Relaxed structures from a DFT study of gaseous MoOBr4; name: tetrabromooxomolybdenum

They can include metastable forms and fragments. An ion may have rearranged or come apart. Learned potentials proposed many of the starting structures.

The neutral form of MoOBr4 (4 Br, 1 Mo and 1 O atoms, singlet), relaxed in ωB97X-D3(BJ):
6
pbc="F F F"
Mo -0.085 -0.066 -0.066
O -1.182 -0.922 -0.909
Br 2.04 -1.071 -0.647
Br 0.531 1.74 -1.557
Br -1.403 1.571 1.139
Br 0.099 -1.252 2.039

The cation of MoOBr4 (4 Br, 1 Mo and 1 O atoms, charge +1, doublet), relaxed in ωB97X-D3(BJ):
6
pbc="F F F"
Mo -0.217 0.119 -0.147
O -1.262 -0.805 -0.966
Br 1.965 -1.116 -0.345
Br 0.621 1.658 -1.684
Br -1.504 1.425 1.292
Br 0.396 -1.281 1.85

The anion of MoOBr4 (4 Br, 1 Mo and 1 O atoms, charge -1, doublet), relaxed in ωB97X-D3(BJ):
6
pbc="F F F"
Mo -0.13 -0.027 -0.1
O -1.41 -0.287 -1.081
Br 1.694 -1.467 -1
Br 1.106 1.879 -1.123
Br -0.928 1.622 1.589
Br -0.332 -1.721 1.716
